Relaxed point defects in Al2Mo3O12 (Pbcn)

Each is one defect in a periodic cell, named by the atoms that it adds and removes. Nearby atoms may have rearranged, and its site needn't be the most stable one. Unless it was free, the lattice is the bulk crystal's, which may come from another functional.

P in place of one Mo atom (Al8Mo11O48P, charge -1), loosely relaxed in r2SCAN:
68
Lattice="0 9.0476 0 0 0 9.1303 12.541 0 0" pbc="T T T"
O 9.34 6.149 0.034
O 9.452 1.604 0.087
O 3.281 2.823 0.079
Al 4.76 6.723 0.276
Al 1.546 2.241 0.529
O 12.252 1.723 0.634
O 6.537 6.131 0.613
O 8.019 3.696 0.802
O 10.815 8.249 0.848
Mo 8.091 5.437 1.044
Mo 10.747 0.948 1.093
O 7.038 1.21 1.072
O 11.718 5.754 1.113
O 5.073 8.186 1.448
O 1.251 3.806 1.548
O 4.144 5.705 1.74
O 2.003 1.266 2.015
Mo 6.218 0.203 2.256
Mo 0.046 4.819 2.325
O 8.408 5.774 2.744
O 10.482 1.285 2.797
O 7.415 8.24 3.069
O 11.444 3.772 3.161
O 5.364 1.211 3.408
O 0.849 5.917 3.435
P 1.747 0.988 3.515
Mo 4.418 5.47 3.468
O 1.704 8.51 3.733
O 4.409 3.745 3.812
O 6.003 6.124 3.84
O 0.399 1.614 3.921
Al 7.763 6.755 4.226
Al 11.257 2.241 4.275
O 2.87 1.598 4.377
O 3.224 6.329 4.435
O 9.406 2.852 4.649
O 9.461 7.411 4.626
Al 4.535 2.156 4.811
Al 1.523 7.041 4.795
O 6.525 2.802 5.171
O 12.263 7.436 5.238
O 8.004 5.266 5.336
O 10.811 0.806 5.419
Mo 8.079 3.514 5.593
O 7.051 7.764 5.639
O 11.855 3.272 5.728
Mo 10.712 8.119 5.656
O 5.01 0.724 5.989
O 1.241 5.418 6.037
O 4.033 3.118 6.378
O 2.131 7.918 6.355
Mo 6.22 8.782 6.8
Mo 0.132 4.332 6.874
O 8.377 3.213 7.315
O 10.401 7.795 7.363
O 7.412 0.754 7.607
O 11.434 5.333 7.654
O 5.42 7.768 7.988
O 0.974 3.374 8.093
Mo 4.417 3.51 8.057
Mo 1.828 8.144 8.074
O 4.498 5.264 8.247
O 1.813 0.814 8.446
O 5.997 2.846 8.423
O 0.266 7.449 8.463
Al 7.755 2.22 8.779
Al 11.072 6.779 8.813
O 3.051 7.333 9.044

P in place of one Mo atom (Al8Mo11O48P, charge +1, atomic moments summing to 1.8 μB), loosely relaxed in r2SCAN:
68
Lattice="0 9.0476 0 0 0 9.1303 12.541 0 0" pbc="T T T"
O 9.348 6.159 0.034
O 9.453 1.611 0.092
O 3.28 2.79 0.101
Al 4.77 6.72 0.275
Al 1.523 2.287 0.418
O 12.264 1.742 0.607
O 6.539 6.147 0.607
O 8.022 3.706 0.798
O 10.841 8.264 0.821
Mo 8.09 5.447 1.042
Mo 10.758 0.955 1.069
O 7.046 1.211 1.085
O 11.718 5.742 1.104
O 1.259 3.796 1.518
O 5.056 8.2 1.453
O 4.161 5.706 1.755
O 1.885 1.299 2.049
Mo 6.202 0.218 2.261
Mo 0.069 4.826 2.302
O 8.398 5.792 2.744
O 10.555 1.282 2.793
O 7.377 8.256 3.1
O 11.51 3.747 3.172
O 5.326 1.252 3.394
O 0.885 5.932 3.395
P 1.762 0.991 3.549
Mo 4.42 5.47 3.478
O 4.339 3.743 3.839
O 1.69 8.523 3.784
O 6.009 6.083 3.87
O 0.417 1.614 3.983
Al 7.756 6.764 4.226
Al 11.133 2.283 4.282
O 2.904 1.568 4.38
O 3.231 6.38 4.423
O 9.377 2.849 4.633
O 9.467 7.428 4.609
Al 4.658 2.206 4.857
Al 1.523 6.931 4.862
O 6.494 2.856 5.174
O 12.281 7.439 5.178
O 10.862 0.812 5.392
O 8.038 5.278 5.353
Mo 8.066 3.537 5.605
Mo 10.723 8.113 5.628
O 11.835 3.251 5.717
O 7.068 7.745 5.666
O 5.037 0.725 5.963
O 1.228 5.387 5.996
O 4.02 3.103 6.392
O 2.122 7.887 6.358
Mo 6.226 8.775 6.808
Mo 0.116 4.319 6.856
O 8.37 3.217 7.311
O 10.429 7.776 7.327
O 7.405 0.76 7.616
O 11.436 5.311 7.645
O 0.991 3.359 8.047
O 5.393 7.777 7.988
Mo 4.412 3.5 8.073
Mo 1.829 8.115 8.083
O 4.478 5.25 8.263
O 5.994 2.851 8.431
O 1.807 0.787 8.472
O 0.271 7.41 8.458
Al 7.743 2.224 8.792
Al 11.059 6.777 8.806
O 3.04 7.316 9.069

P in place of one Mo atom (Al8Mo11O48P, charge +3), loosely relaxed in r2SCAN:
68
Lattice="0 9.0476 0 0 0 9.1303 12.541 0 0" pbc="T T T"
O 9.36 6.155 0.033
O 9.465 1.602 0.086
O 3.293 2.771 0.102
Al 4.779 6.712 0.271
Al 1.536 2.271 0.442
O 12.279 1.731 0.606
O 6.548 6.142 0.586
O 8.038 3.702 0.777
O 10.852 8.254 0.826
Mo 8.097 5.445 1.03
Mo 10.769 0.947 1.07
O 7.076 1.219 1.092
O 11.728 5.746 1.107
O 5.09 8.205 1.415
O 1.262 3.794 1.506
O 4.179 5.722 1.76
O 1.922 1.293 2.046
Mo 6.221 0.216 2.254
Mo 0.076 4.827 2.308
O 8.388 5.79 2.737
O 10.571 1.285 2.79
O 7.381 8.249 3.106
O 11.517 3.753 3.18
O 5.335 1.248 3.382
O 0.902 5.936 3.394
P 1.76 1.005 3.547
Mo 4.427 5.477 3.483
O 4.362 3.744 3.843
O 1.719 8.539 3.803
O 6.018 6.086 3.889
O 0.424 1.619 4.009
Al 7.771 6.758 4.223
O 2.919 1.608 4.347
Al 11.176 2.267 4.281
O 3.234 6.373 4.429
O 9.406 2.837 4.632
O 9.468 7.42 4.611
Al 4.659 2.198 4.839
Al 1.526 6.952 4.85
O 6.506 2.838 5.145
O 12.283 7.444 5.166
O 8.05 5.261 5.335
O 10.851 0.812 5.396
Mo 8.078 3.516 5.588
Mo 10.727 8.11 5.629
O 11.847 3.254 5.729
O 7.079 7.736 5.664
O 5.044 0.717 5.939
O 1.23 5.399 5.991
O 4.051 3.082 6.391
O 2.121 7.885 6.36
Mo 6.226 8.765 6.801
Mo 0.139 4.315 6.862
O 8.372 3.192 7.297
O 10.445 7.765 7.328
O 7.397 0.746 7.628
O 11.462 5.301 7.67
O 5.382 7.757 7.964
O 1.018 3.345 8.053
Mo 4.425 3.485 8.077
Mo 1.839 8.11 8.088
O 4.482 5.236 8.273
O 6.008 2.842 8.437
O 1.811 0.786 8.479
O 0.281 7.408 8.469
Al 7.762 2.216 8.788
Al 11.068 6.779 8.807
O 3.053 7.308 9.068

P in place of one Mo atom (Al8Mo11O48P, atomic moments summing to 0.9 μB), loosely relaxed in r2SCAN:
68
Lattice="0 9.0476 0 0 0 9.1303 12.541 0 0" pbc="T T T"
O 9.347 6.137 0.021
O 9.455 1.61 0.088
O 3.276 2.818 0.088
Al 4.767 6.721 0.274
Al 1.535 2.251 0.469
O 12.26 1.709 0.612
O 6.543 6.142 0.591
O 8.012 3.695 0.805
O 10.812 8.247 0.836
Mo 8.089 5.439 1.034
Mo 10.75 0.945 1.077
O 7.044 1.189 1.068
O 11.71 5.732 1.111
O 1.249 3.782 1.538
O 5.06 8.179 1.47
O 4.166 5.687 1.739
O 1.982 1.27 2.025
Mo 6.204 0.212 2.26
Mo 0.058 4.813 2.313
O 8.397 5.796 2.732
O 10.526 1.282 2.794
O 7.383 8.26 3.111
O 11.493 3.748 3.188
O 5.342 1.258 3.379
O 0.873 5.922 3.403
P 1.778 1.014 3.514
Mo 4.415 5.48 3.469
O 4.348 3.763 3.842
O 1.626 8.535 3.774
O 6.005 6.101 3.859
O 0.416 1.583 3.988
Al 7.755 6.758 4.225
Al 11.157 2.258 4.286
O 2.897 1.568 4.391
O 3.223 6.402 4.398
O 9.375 2.829 4.639
O 9.463 7.413 4.614
Al 4.621 2.19 4.835
Al 1.511 6.936 4.858
O 6.49 2.84 5.173
O 12.272 7.42 5.2
O 8.033 5.263 5.333
O 10.847 0.791 5.397
Mo 8.062 3.52 5.597
Mo 10.717 8.101 5.64
O 11.829 3.243 5.734
O 7.068 7.727 5.675
O 5.044 0.714 5.95
O 1.239 5.374 5.997
O 4.026 3.096 6.39
O 2.119 7.878 6.364
Mo 6.228 8.774 6.805
Mo 0.122 4.307 6.864
O 8.366 3.218 7.31
O 10.417 7.775 7.343
O 7.415 0.758 7.603
O 11.448 5.32 7.645
O 5.393 7.791 7.996
O 0.978 3.353 8.071
Mo 4.415 3.505 8.065
Mo 1.829 8.121 8.087
O 4.493 5.259 8.244
O 5.993 2.842 8.431
O 1.822 0.793 8.452
O 0.266 7.43 8.476
Al 7.747 2.217 8.787
Al 11.065 6.771 8.814
O 3.039 7.312 9.069

P in place of one Mo atom (Al8Mo11O48P, charge +2, atomic moments summing to 2.6 μB), loosely relaxed in r2SCAN:
68
Lattice="0 9.0476 0 0 0 9.1303 12.541 0 0" pbc="T T T"
O 9.347 6.155 0.029
O 9.454 1.61 0.092
O 3.28 2.782 0.103
Al 4.769 6.716 0.278
Al 1.518 2.286 0.413
O 12.268 1.735 0.605
O 6.54 6.15 0.601
O 8.019 3.706 0.794
O 10.837 8.26 0.823
Mo 8.09 5.45 1.037
Mo 10.758 0.951 1.067
O 7.052 1.209 1.085
O 11.717 5.742 1.104
O 5.06 8.205 1.44
O 1.256 3.793 1.506
O 4.162 5.717 1.759
O 1.891 1.31 2.056
Mo 6.204 0.218 2.26
Mo 0.068 4.827 2.302
O 8.395 5.798 2.741
O 10.563 1.286 2.791
O 7.372 8.256 3.108
O 11.514 3.746 3.174
O 5.33 1.253 3.394
O 0.893 5.931 3.39
Mo 4.419 5.477 3.484
P 1.755 1.001 3.556
O 4.34 3.746 3.847
O 1.685 8.534 3.792
O 6.009 6.084 3.878
O 0.414 1.622 4
Al 7.76 6.762 4.226
Al 11.13 2.282 4.283
O 2.909 1.585 4.367
O 3.232 6.385 4.426
O 9.375 2.846 4.631
O 9.463 7.43 4.611
Al 4.661 2.211 4.853
Al 1.519 6.927 4.86
O 6.491 2.856 5.171
O 12.279 7.435 5.169
O 8.04 5.277 5.349
O 10.867 0.812 5.391
Mo 8.065 3.534 5.601
Mo 10.724 8.112 5.626
O 11.824 3.257 5.72
O 7.065 7.745 5.666
O 5.034 0.725 5.952
O 1.226 5.386 5.99
O 4.025 3.091 6.396
O 2.116 7.884 6.357
Mo 6.223 8.776 6.807
Mo 0.116 4.318 6.855
O 8.367 3.211 7.308
O 10.434 7.772 7.325
O 7.399 0.759 7.621
O 11.443 5.31 7.655
O 0.996 3.35 8.041
O 5.388 7.772 7.983
Mo 4.414 3.493 8.081
Mo 1.828 8.112 8.085
O 4.475 5.246 8.271
O 5.994 2.847 8.437
O 1.81 0.785 8.479
O 0.272 7.409 8.464
Al 7.748 2.226 8.794
Al 11.057 6.78 8.808
O 3.043 7.311 9.064
